Relaxed structures from a DFT study of HfCp(NMe2)3 adsorbed on chlorinated rutile TiO2(110), with 2.6 terminal Cl and 2.6 bridging Cl per nm²

They can include metastable forms and reference structures, such as a clean host or a free molecule. Learned potentials proposed many of the starting structures, and made any amorphous part.

A slab (C11Cl6H35HfN3O75Ti36), relaxed in r2SCAN+rVV10 with the first 54 atoms held:
167
Lattice="10.9719 0 0 3.3121 10.4601 0 0 0 35" pbc="T T F"
H 0.694 0.504 5
H 3.074 2.247 5
H 5.455 3.991 5
H 7.835 5.734 5
H 10.216 7.477 5
H 12.597 9.221 5
H 6.2 1.511 5.433
O 2.484 1.582 5.391
O 4.865 3.325 5.391
H 8.581 3.255 5.433
H 10.962 4.998 5.433
O 7.245 5.068 5.391
H 2.371 6.741 5.433
O 9.626 6.812 5.391
H 4.751 8.485 5.433
O 12.007 8.555 5.391
H 7.132 10.228 5.433
O 3.415 10.299 5.391
O 6.676 0.872 6.001
O 9.057 2.615 6.001
O 11.438 4.358 6.001
O 2.846 6.102 6.001
O 5.227 7.845 6.001
O 7.608 9.588 6.001
Ti 0 0 7.27
Ti 5.486 0 7.27
O 9.032 0.152 7.27
O 4.321 1.591 7.27
Ti 2.381 1.743 7.27
Ti 7.867 1.743 7.27
O 11.413 1.895 7.27
O 6.701 3.335 7.27
Ti 4.761 3.487 7.27
Ti 10.247 3.487 7.27
O 2.821 3.639 7.27
O 9.082 5.078 7.27
Ti 1.656 5.23 7.27
Ti 7.142 5.23 7.27
O 5.202 5.382 7.27
O 11.463 6.821 7.27
Ti 4.037 6.973 7.27
Ti 9.523 6.973 7.27
O 7.583 7.125 7.27
O 2.871 8.565 7.27
Ti 6.417 8.717 7.27
Ti 11.903 8.717 7.27
O 9.963 8.869 7.27
O 5.252 10.308 7.27
O 6.676 0.872 8.538
O 9.057 2.615 8.538
O 11.438 4.358 8.538
O 2.846 6.102 8.538
O 5.227 7.845 8.538
O 7.608 9.588 8.538
O 0.032 0.004 9.278
O 2.415 1.745 9.313
O 4.758 3.454 9.306
O 7.163 5.219 9.286
O 9.545 6.971 9.297
O 11.907 8.703 9.287
Ti 5.906 4.309 10.446
Ti 13.11 9.578 10.367
O 8.629 0.71 10.534
Ti 1.292 0.925 10.496
O 10.999 2.454 10.544
Ti 9.069 2.621 10.534
O 7.137 2.752 10.546
O 2.416 4.202 10.547
O 9.503 4.49 10.544
O 4.8 5.947 10.528
Ti 2.855 6.096 10.534
Ti 8.355 6.115 10.483
O 11.893 6.249 10.53
O 7.181 7.687 10.537
O 3.296 7.994 10.529
O 9.565 9.437 10.548
Ti 7.612 9.593 10.514
O 5.687 9.733 10.54
Ti 6.695 0.851 10.56
O 4.764 1.01 10.574
Ti 11.461 4.345 10.581
Ti 5.234 7.834 10.624
Ti 10.67 7.781 10.602
Ti 3.6 2.622 10.732
O 4.801 3.496 11.845
O 7.167 5.21 11.777
O 9.54 6.961 11.828
O 11.924 8.724 11.816
O 14.277 10.445 11.787
O 2.384 1.719 11.862
O 11.459 4.373 12.502
O 2.844 6.1 12.489
O 5.226 7.849 12.535
O 7.611 9.58 12.509
O 6.714 0.876 12.587
O 9.061 2.589 12.572
Ti 7.161 5.231 13.543
Ti 11.891 8.742 13.61
Ti 3.32 10.456 13.555
Ti 7.885 1.761 13.69
O 11.407 1.867 13.824
Ti 10.396 3.585 13.848
O 9.08 5.078 13.827
O 5.257 5.391 13.773
Ti 3.935 6.904 13.771
O 7.582 7.089 13.803
O 2.872 8.58 13.848
Ti 6.474 8.745 13.786
O 9.055 0.139 13.888
O 4.338 1.606 13.889
O 6.744 3.348 13.859
O 2.853 3.605 13.865
O 11.477 6.876 13.911
O 9.991 8.865 13.853
O 5.21 10.275 13.851
Ti 8.685 10.406 13.897
Ti 2.374 1.74 14.017
Ti 4.786 3.52 14.018
Ti 1.691 5.238 13.957
Ti 9.534 6.965 14.012
O 11.473 4.374 15.033
O 2.88 6.099 15.008
O 7.577 9.56 15
Cl 9.109 2.664 15.649
Cl 5.286 7.75 15.636
Cl 6.677 0.786 15.668
H 12.873 7.872 16.121
Cl 4.89 3.733 16.245
Cl 2.245 1.665 16.254
Cl 9.381 6.928 16.254
H 3.769 9.817 16.311
C 12.817 8.749 16.752
C 13.811 9.759 16.86
H 11.993 6.206 17.27
H 2.126 4.85 17.519
C 11.827 9.008 17.734
C 10.125 0.164 17.913
H 10.944 8.413 17.908
H 6.428 9.672 17.902
C 12.514 5.627 18.028
H 6.648 7.33 18.046
H 10.673 1.04 18.231
C 12.211 10.162 18.449
H 11.755 5.121 18.642
H 5.342 6.337 18.698
H 1.88 0.06 18.838
N 2.39 6.468 18.847
C 5.829 9.632 18.824
C 5.912 7.252 18.857
N 5.048 8.415 18.889
Hf 2.986 8.391 18.963
H 8.351 0.157 19.26
H 3.651 4.876 19.46
H 6.526 9.704 19.672
H 6.476 7.153 19.797
C 3.037 5.68 19.889
H 3.687 6.301 20.517
H 2.292 5.217 20.552
N 13.583 8.836 20.947
H 4.095 10.318 21.028
H 11.984 7.503 21.167
C 3.244 9.952 21.607
C 12.453 8.337 21.692
H 10.206 0.331 21.758
H 11.689 9.117 21.846
H 3.623 9.667 22.6
H 12.755 7.987 22.691

A slab (C11Cl6H35HfN3O75Ti36), relaxed in r2SCAN+rVV10 with the first 54 atoms held:
167
Lattice="10.9719 0 0 3.3121 10.4601 0 0 0 35" pbc="T T F"
H 0.694 0.504 5
H 3.074 2.247 5
H 5.455 3.991 5
H 7.835 5.734 5
H 10.216 7.477 5
H 12.597 9.221 5
H 6.2 1.511 5.433
O 2.484 1.582 5.391
O 4.865 3.325 5.391
H 8.581 3.255 5.433
H 10.962 4.998 5.433
O 7.245 5.068 5.391
H 2.371 6.741 5.433
O 9.626 6.812 5.391
H 4.751 8.485 5.433
O 12.007 8.555 5.391
H 7.132 10.228 5.433
O 3.415 10.299 5.391
O 6.676 0.872 6.001
O 9.057 2.615 6.001
O 11.438 4.358 6.001
O 2.846 6.102 6.001
O 5.227 7.845 6.001
O 7.608 9.588 6.001
Ti 0 0 7.27
Ti 5.486 0 7.27
O 9.032 0.152 7.27
O 4.321 1.591 7.27
Ti 2.381 1.743 7.27
Ti 7.867 1.743 7.27
O 11.413 1.895 7.27
O 6.701 3.335 7.27
Ti 4.761 3.487 7.27
Ti 10.247 3.487 7.27
O 2.821 3.639 7.27
O 9.082 5.078 7.27
Ti 1.656 5.23 7.27
Ti 7.142 5.23 7.27
O 5.202 5.382 7.27
O 11.463 6.821 7.27
Ti 4.037 6.973 7.27
Ti 9.523 6.973 7.27
O 7.583 7.125 7.27
O 2.871 8.565 7.27
Ti 6.417 8.717 7.27
Ti 11.903 8.717 7.27
O 9.963 8.869 7.27
O 5.252 10.308 7.27
O 6.676 0.872 8.538
O 9.057 2.615 8.538
O 11.438 4.358 8.538
O 2.846 6.102 8.538
O 5.227 7.845 8.538
O 7.608 9.588 8.538
O 0.032 0.004 9.278
O 2.415 1.745 9.313
O 4.758 3.454 9.306
O 7.162 5.22 9.286
O 9.545 6.971 9.297
O 11.907 8.703 9.287
Ti 5.906 4.309 10.446
Ti 13.11 9.578 10.367
O 8.628 0.71 10.534
Ti 1.291 0.926 10.496
O 10.999 2.454 10.544
Ti 9.069 2.621 10.534
O 7.136 2.752 10.546
O 2.416 4.202 10.547
O 9.503 4.49 10.544
O 4.8 5.947 10.528
Ti 2.855 6.096 10.534
Ti 8.355 6.115 10.483
O 11.893 6.249 10.53
O 7.181 7.688 10.537
O 3.296 7.994 10.529
O 9.565 9.437 10.548
Ti 7.612 9.593 10.514
O 5.687 9.733 10.54
Ti 6.696 0.851 10.56
O 4.763 1.01 10.574
Ti 11.461 4.346 10.581
Ti 5.234 7.835 10.624
Ti 10.67 7.781 10.602
Ti 3.6 2.622 10.732
O 4.801 3.496 11.845
O 7.167 5.21 11.776
O 9.54 6.962 11.828
O 11.924 8.724 11.817
O 14.277 10.445 11.787
O 2.384 1.719 11.862
O 11.459 4.373 12.502
O 2.844 6.1 12.489
O 5.225 7.85 12.535
O 7.611 9.58 12.508
O 6.713 0.876 12.587
O 9.061 2.59 12.572
Ti 7.16 5.231 13.543
Ti 11.891 8.742 13.61
Ti 3.32 10.457 13.555
Ti 7.885 1.761 13.69
O 11.407 1.868 13.824
Ti 10.396 3.585 13.848
O 9.08 5.078 13.827
O 5.256 5.392 13.773
Ti 3.935 6.904 13.772
O 7.581 7.09 13.802
O 2.872 8.581 13.848
Ti 6.474 8.745 13.787
O 9.054 0.139 13.887
O 4.337 1.606 13.889
O 6.744 3.348 13.858
O 2.853 3.605 13.865
O 11.477 6.876 13.911
O 9.99 8.865 13.854
O 5.21 10.275 13.851
Ti 8.685 10.407 13.897
Ti 2.374 1.74 14.017
Ti 4.786 3.521 14.018
Ti 1.691 5.239 13.957
Ti 9.534 6.965 14.012
O 11.473 4.374 15.033
O 2.88 6.099 15.008
O 7.577 9.561 14.999
Cl 9.108 2.665 15.649
Cl 5.286 7.75 15.636
Cl 6.676 0.788 15.667
H 12.87 7.871 16.121
Cl 4.889 3.734 16.245
Cl 2.245 1.665 16.253
Cl 9.378 6.927 16.254
H 3.767 9.814 16.31
C 12.813 8.751 16.748
C 13.807 9.759 16.856
H 11.986 6.209 17.271
H 2.12 4.854 17.528
C 11.82 9.013 17.727
C 10.119 0.169 17.904
H 10.936 8.421 17.9
H 6.42 9.673 17.905
C 12.504 5.632 18.033
H 6.635 7.331 18.054
H 10.667 1.045 18.22
C 12.203 10.17 18.438
H 11.744 5.127 18.646
H 5.326 6.341 18.707
H 1.872 0.064 18.836
C 5.819 9.636 18.825
N 2.377 6.476 18.852
C 5.898 7.256 18.864
N 5.036 8.421 18.892
Hf 2.974 8.399 18.964
H 8.34 0.169 19.246
H 3.637 4.889 19.476
H 6.515 9.708 19.675
H 6.461 7.158 19.805
C 3.021 5.693 19.9
H 3.668 6.317 20.527
H 2.273 5.232 20.562
N 13.565 8.855 20.945
H 4.067 10.349 21.012
H 11.975 7.513 21.177
C 3.219 9.981 21.595
H 10.175 0.357 21.738
C 12.439 8.355 21.694
H 11.67 9.13 21.842
H 3.6 9.708 22.59
H 12.744 8.015 22.696

A slab (C11Cl6H35HfN3O75Ti36), relaxed in r2SCAN+rVV10 with the first 54 atoms held:
167
Lattice="10.9719 0 0 3.3121 10.4601 0 0 0 35" pbc="T T F"
H 0.694 0.504 5
H 3.074 2.247 5
H 5.455 3.991 5
H 7.835 5.734 5
H 10.216 7.477 5
H 12.597 9.221 5
H 6.2 1.511 5.433
O 2.484 1.582 5.391
O 4.865 3.325 5.391
H 8.581 3.255 5.433
H 10.962 4.998 5.433
O 7.245 5.068 5.391
H 2.371 6.741 5.433
O 9.626 6.812 5.391
H 4.751 8.485 5.433
O 12.007 8.555 5.391
H 7.132 10.228 5.433
O 3.415 10.299 5.391
O 6.676 0.872 6.001
O 9.057 2.615 6.001
O 11.438 4.358 6.001
O 2.846 6.102 6.001
O 5.227 7.845 6.001
O 7.608 9.588 6.001
Ti 0 0 7.27
Ti 5.486 0 7.27
O 9.032 0.152 7.27
O 4.321 1.591 7.27
Ti 2.381 1.743 7.27
Ti 7.867 1.743 7.27
O 11.413 1.895 7.27
O 6.701 3.335 7.27
Ti 4.761 3.487 7.27
Ti 10.247 3.487 7.27
O 2.821 3.639 7.27
O 9.082 5.078 7.27
Ti 1.656 5.23 7.27
Ti 7.142 5.23 7.27
O 5.202 5.382 7.27
O 11.463 6.821 7.27
Ti 4.037 6.973 7.27
Ti 9.523 6.973 7.27
O 7.583 7.125 7.27
O 2.871 8.565 7.27
Ti 6.417 8.717 7.27
Ti 11.903 8.717 7.27
O 9.963 8.869 7.27
O 5.252 10.308 7.27
O 6.676 0.872 8.538
O 9.057 2.615 8.538
O 11.438 4.358 8.538
O 2.846 6.102 8.538
O 5.227 7.845 8.538
O 7.608 9.588 8.538
O 0.032 0.003 9.279
O 2.415 1.744 9.314
O 4.759 3.453 9.305
O 7.163 5.218 9.285
O 9.546 6.97 9.296
O 11.909 8.703 9.287
Ti 5.907 4.308 10.444
Ti 13.111 9.578 10.369
O 8.629 0.71 10.532
Ti 1.291 0.925 10.5
O 10.999 2.454 10.542
Ti 9.069 2.621 10.535
O 7.137 2.751 10.548
O 2.416 4.201 10.544
O 9.504 4.49 10.545
O 4.8 5.946 10.526
Ti 2.856 6.094 10.533
Ti 8.356 6.116 10.483
O 11.894 6.249 10.532
O 7.181 7.687 10.534
O 3.296 7.993 10.532
O 9.565 9.437 10.545
Ti 7.612 9.592 10.514
O 5.687 9.732 10.542
Ti 6.697 0.849 10.559
O 4.764 1.009 10.575
Ti 11.461 4.344 10.582
Ti 5.234 7.834 10.623
Ti 10.671 7.78 10.602
Ti 3.599 2.619 10.732
O 4.799 3.497 11.844
O 7.166 5.214 11.775
O 9.54 6.962 11.827
O 11.921 8.727 11.817
O 14.275 10.447 11.791
O 2.383 1.718 11.862
O 11.463 4.368 12.502
O 2.847 6.094 12.489
O 5.229 7.845 12.535
O 7.614 9.573 12.508
O 6.716 0.869 12.585
O 9.067 2.584 12.57
Ti 7.162 5.228 13.542
Ti 11.891 8.74 13.611
Ti 3.322 10.453 13.561
Ti 7.886 1.759 13.688
O 11.41 1.863 13.838
O 6.745 3.347 13.847
Ti 10.401 3.577 13.848
O 9.083 5.075 13.817
O 5.258 5.39 13.771
Ti 3.937 6.9 13.766
O 7.587 7.086 13.815
O 2.873 8.577 13.846
Ti 6.478 8.739 13.789
O 5.212 10.27 13.85
O 9.055 0.137 13.895
O 4.339 1.602 13.881
O 2.853 3.599 13.87
O 11.482 6.872 13.904
O 9.992 8.86 13.865
Ti 8.689 10.4 13.894
Ti 2.381 1.73 14.028
Ti 4.785 3.518 14.011
Ti 1.692 5.234 13.959
Ti 9.54 6.953 14.021
O 11.475 4.371 15.034
O 2.881 6.098 15.008
O 7.58 9.558 14.999
Cl 9.095 2.682 15.644
Cl 5.284 7.746 15.636
Cl 6.664 0.805 15.659
Cl 4.895 3.734 16.238
H 12.902 7.883 16.169
Cl 2.274 1.634 16.263
Cl 9.417 6.884 16.263
H 3.825 9.806 16.384
C 12.821 8.799 16.742
C 13.827 9.802 16.864
H 2.756 6.069 17.524
C 11.756 9.145 17.608
H 10.847 8.581 17.742
C 10.069 0.289 17.811
H 12.047 5.591 17.806
H 6.387 9.122 17.894
H 10.611 1.172 18.116
H 6.135 6.666 18.078
C 2.049 5.745 18.296
C 12.11 10.335 18.276
H 2.404 4.769 18.654
C 5.774 9.188 18.805
H 5.273 10.159 18.798
C 5.467 6.818 18.938
N 4.816 8.106 18.887
H 8.181 0.394 18.994
H 4.737 6.009 18.951
Hf 2.794 8.52 19.02
N 12.939 6.707 19.384
H 6.463 9.17 19.663
H 6.089 6.732 19.843
H 11.02 6.11 20.027
C 12.032 6.281 20.423
H 9.669 0.97 20.55
N 13.727 9.488 20.82
H 12.365 5.338 20.879
H 11.966 7.035 21.209
C 10.057 0.326 21.336
H 3.617 7.677 21.489
H 10.93 0.826 21.781
C 3.357 8.671 21.864
H 9.297 0.25 22.127
H 4.277 9.132 22.252
H 13.641 8.537 22.711

A slab (C11Cl6H35HfN3O75Ti36), relaxed in r2SCAN+rVV10 with the first 54 atoms held:
167
Lattice="10.9719 0 0 3.3121 10.4601 0 0 0 35" pbc="T T F"
H 0.694 0.504 5
H 3.074 2.247 5
H 5.455 3.991 5
H 7.835 5.734 5
H 10.216 7.477 5
H 12.597 9.221 5
H 6.2 1.511 5.433
O 2.484 1.582 5.391
O 4.865 3.325 5.391
H 8.581 3.255 5.433
H 10.962 4.998 5.433
O 7.245 5.068 5.391
H 2.371 6.741 5.433
O 9.626 6.812 5.391
H 4.751 8.485 5.433
O 12.007 8.555 5.391
H 7.132 10.228 5.433
O 3.415 10.299 5.391
O 6.676 0.872 6.001
O 9.057 2.615 6.001
O 11.438 4.358 6.001
O 2.846 6.102 6.001
O 5.227 7.845 6.001
O 7.608 9.588 6.001
Ti 0 0 7.27
Ti 5.486 0 7.27
O 9.032 0.152 7.27
O 4.321 1.591 7.27
Ti 2.381 1.743 7.27
Ti 7.867 1.743 7.27
O 11.413 1.895 7.27
O 6.701 3.335 7.27
Ti 4.761 3.487 7.27
Ti 10.247 3.487 7.27
O 2.821 3.639 7.27
O 9.082 5.078 7.27
Ti 1.656 5.23 7.27
Ti 7.142 5.23 7.27
O 5.202 5.382 7.27
O 11.463 6.821 7.27
Ti 4.037 6.973 7.27
Ti 9.523 6.973 7.27
O 7.583 7.125 7.27
O 2.871 8.565 7.27
Ti 6.417 8.717 7.27
Ti 11.903 8.717 7.27
O 9.963 8.869 7.27
O 5.252 10.308 7.27
O 6.676 0.872 8.538
O 9.057 2.615 8.538
O 11.438 4.358 8.538
O 2.846 6.102 8.538
O 5.227 7.845 8.538
O 7.608 9.588 8.538
O 0.026 0.001 9.281
O 2.413 1.745 9.311
O 4.757 3.454 9.302
O 7.163 5.221 9.281
O 9.551 6.975 9.298
O 11.907 8.705 9.293
Ti 5.905 4.31 10.442
Ti 13.106 9.575 10.382
O 8.628 0.711 10.536
Ti 1.287 0.924 10.493
O 10.998 2.454 10.54
Ti 9.071 2.622 10.536
O 7.136 2.753 10.542
O 2.417 4.204 10.546
O 9.505 4.493 10.542
O 4.8 5.947 10.528
Ti 2.857 6.098 10.543
Ti 8.361 6.119 10.472
O 11.894 6.248 10.534
O 7.182 7.688 10.534
O 3.298 7.993 10.531
O 9.567 9.439 10.548
Ti 7.61 9.591 10.511
O 5.688 9.733 10.539
Ti 6.695 0.853 10.55
O 4.763 1.01 10.571
Ti 11.464 4.35 10.576
Ti 5.235 7.835 10.635
Ti 10.68 7.792 10.621
Ti 3.595 2.618 10.732
O 4.797 3.498 11.841
O 7.165 5.212 11.766
O 9.538 6.965 11.829
O 11.931 8.716 11.84
O 3.307 10.443 11.792
O 2.378 1.72 11.858
O 11.467 4.368 12.5
O 2.848 6.109 12.496
O 5.224 7.85 12.537
O 7.614 9.575 12.5
O 6.713 0.877 12.575
O 9.068 2.594 12.565
Ti 7.161 5.225 13.531
Ti 3.328 10.452 13.56
Ti 7.889 1.754 13.67
Ti 11.907 8.72 13.659
O 11.401 1.863 13.843
O 6.74 3.348 13.835
Ti 10.408 3.583 13.838
O 9.082 5.075 13.802
O 5.258 5.392 13.773
Ti 3.94 6.9 13.798
O 7.581 7.089 13.783
Ti 6.474 8.74 13.796
O 5.218 10.274 13.834
O 9.052 0.154 13.88
O 4.332 1.602 13.873
O 2.848 3.596 13.867
O 11.47 6.863 13.906
O 2.879 8.585 13.88
O 9.995 8.867 13.869
Ti 8.687 10.395 13.865
Ti 2.383 1.73 14.029
Ti 4.787 3.517 14.005
Ti 1.699 5.234 13.956
Ti 9.525 6.955 13.995
O 11.473 4.374 15.03
O 2.895 6.076 15.012
O 7.592 9.562 14.991
Cl 6.648 0.849 15.639
Cl 5.319 7.755 15.642
Cl 9.072 2.73 15.653
Cl 4.887 3.718 16.233
Cl 9.331 6.877 16.239
H 11.073 9.037 16.159
Cl 2.248 1.599 16.262
H 9.685 0.445 16.49
C 12.074 8.865 16.537
C 13.065 9.866 16.779
H 11.996 6.723 17.12
C 12.532 7.659 17.122
C 3.155 9.262 17.482
C 2.817 7.906 17.708
H 4.065 9.754 17.791
H 8.571 10.007 17.751
H 6.261 1.769 18.241
H 3.435 7.177 18.212
H 9.231 8.588 18.58
H 10.108 1.565 18.656
C 9.061 9.663 18.675
N 10.302 10.365 18.922
Hf 12.104 9.361 18.997
C 6.781 1.323 19.1
H 7.729 1.846 19.235
H 12.538 6.031 19.274
H 8.349 9.825 19.498
H 0.594 1.328 19.627
C 10.466 1.358 19.668
H 6.16 1.519 19.988
H 10.942 5.766 19.991
C 11.89 6.312 20.101
N 11.671 7.74 20.14
N 9.916 0.121 20.185
H 10.183 2.214 20.296
H 12.359 5.96 21.032
H 9.868 7.615 21.249
C 10.855 8.097 21.293
H 10.69 9.179 21.342
H 3.85 10.231 21.526
C 13.724 10.297 21.513
H 13.326 9.351 21.88
H 10.128 0.628 22.223
H 11.336 7.788 22.232

A slab (C11Cl6H35HfN3O75Ti36), relaxed in r2SCAN+rVV10 with the first 54 atoms held:
167
Lattice="10.9719 0 0 3.3121 10.4601 0 0 0 35" pbc="T T F"
H 0.694 0.504 5
H 3.074 2.247 5
H 5.455 3.991 5
H 7.835 5.734 5
H 10.216 7.477 5
H 12.597 9.221 5
H 6.2 1.511 5.433
O 2.484 1.582 5.391
O 4.865 3.325 5.391
H 8.581 3.255 5.433
H 10.962 4.998 5.433
O 7.245 5.068 5.391
H 2.371 6.741 5.433
O 9.626 6.812 5.391
H 4.751 8.485 5.433
O 12.007 8.555 5.391
H 7.132 10.228 5.433
O 3.415 10.299 5.391
O 6.676 0.872 6.001
O 9.057 2.615 6.001
O 11.438 4.358 6.001
O 2.846 6.102 6.001
O 5.227 7.845 6.001
O 7.608 9.588 6.001
Ti 0 0 7.27
Ti 5.486 0 7.27
O 9.032 0.152 7.27
O 4.321 1.591 7.27
Ti 2.381 1.743 7.27
Ti 7.867 1.743 7.27
O 11.413 1.895 7.27
O 6.701 3.335 7.27
Ti 4.761 3.487 7.27
Ti 10.247 3.487 7.27
O 2.821 3.639 7.27
O 9.082 5.078 7.27
Ti 1.656 5.23 7.27
Ti 7.142 5.23 7.27
O 5.202 5.382 7.27
O 11.463 6.821 7.27
Ti 4.037 6.973 7.27
Ti 9.523 6.973 7.27
O 7.583 7.125 7.27
O 2.871 8.565 7.27
Ti 6.417 8.717 7.27
Ti 11.903 8.717 7.27
O 9.963 8.869 7.27
O 5.252 10.308 7.27
O 6.676 0.872 8.538
O 9.057 2.615 8.538
O 11.438 4.358 8.538
O 2.846 6.102 8.538
O 5.227 7.845 8.538
O 7.608 9.588 8.538
O 0.033 0.005 9.281
O 2.416 1.746 9.318
O 4.757 3.453 9.31
O 7.162 5.219 9.291
O 9.544 6.97 9.3
O 11.905 8.702 9.29
Ti 5.907 4.309 10.447
Ti 13.11 9.578 10.365
O 8.629 0.71 10.534
Ti 1.292 0.925 10.496
O 10.999 2.454 10.546
Ti 9.069 2.621 10.527
O 7.137 2.751 10.547
O 2.416 4.202 10.549
O 9.503 4.49 10.545
O 4.8 5.947 10.53
Ti 2.854 6.096 10.527
Ti 8.354 6.114 10.485
O 11.893 6.249 10.531
O 7.181 7.687 10.539
O 3.296 7.994 10.529
O 9.565 9.437 10.549
Ti 7.612 9.593 10.507
O 5.687 9.733 10.541
Ti 6.695 0.851 10.553
O 4.764 1.01 10.575
Ti 11.461 4.345 10.575
Ti 5.234 7.834 10.617
Ti 10.669 7.78 10.6
Ti 3.6 2.622 10.734
O 7.167 5.209 11.78
O 9.541 6.962 11.832
O 11.925 8.725 11.816
O 14.276 10.444 11.788
O 2.384 1.718 11.866
O 4.801 3.496 11.85
O 11.459 4.374 12.502
O 2.843 6.101 12.489
O 5.224 7.849 12.535
O 7.611 9.581 12.508
O 6.715 0.876 12.589
O 9.061 2.589 12.574
Ti 7.16 5.23 13.546
Ti 11.891 8.743 13.605
Ti 3.321 10.457 13.554
Ti 7.886 1.761 13.689
O 11.408 1.868 13.825
Ti 10.397 3.586 13.845
O 9.08 5.079 13.831
O 5.256 5.391 13.775
Ti 3.934 6.903 13.765
O 7.582 7.09 13.803
Ti 6.475 8.745 13.779
O 9.056 0.137 13.894
O 4.338 1.607 13.891
O 6.744 3.348 13.863
O 2.853 3.604 13.867
O 11.477 6.878 13.913
O 2.871 8.581 13.853
O 9.99 8.866 13.852
O 5.209 10.274 13.852
Ti 8.685 10.406 13.897
Ti 2.375 1.741 14.011
Ti 4.786 3.521 14.015
Ti 1.69 5.24 13.957
Ti 9.534 6.966 14.005
O 11.473 4.375 15.033
O 2.88 6.1 15.008
O 7.576 9.56 14.998
Cl 5.287 7.748 15.634
Cl 6.677 0.783 15.672
Cl 9.111 2.662 15.652
H 12.882 7.868 16.134
Cl 4.889 3.736 16.249
Cl 2.243 1.661 16.255
Cl 9.383 6.936 16.256
H 3.784 9.803 16.325
C 12.835 8.738 16.775
C 13.833 9.742 16.886
H 11.987 6.192 17.288
H 2.136 4.845 17.515
C 11.851 8.994 17.762
H 6.455 9.606 17.846
C 10.155 0.145 17.943
H 10.965 8.403 17.934
C 12.522 5.612 18.037
H 6.676 7.279 18.024
H 10.706 1.02 18.256
C 12.242 10.144 18.483
H 5.351 6.293 18.645
H 11.775 5.096 18.658
H 1.937 0.014 18.799
C 5.931 7.198 18.825
C 5.874 9.579 18.779
N 2.402 6.456 18.851
N 5.082 8.372 18.863
Hf 3.004 8.367 18.974
H 8.386 0.139 19.297
H 3.699 4.879 19.426
H 6.589 9.644 19.613
H 6.482 7.08 19.77
C 3.079 5.667 19.873
H 2.354 5.185 20.545
H 3.731 6.292 20.497
H 0.621 0.06 20.811
N 13.662 8.833 20.968
H 12.303 7.308 21.423
C 3.222 10.063 21.504
H 10.087 0.339 21.708
C 12.71 8.22 21.86
H 11.868 8.898 22.078
H 3.756 9.889 22.45
H 13.171 7.966 22.826
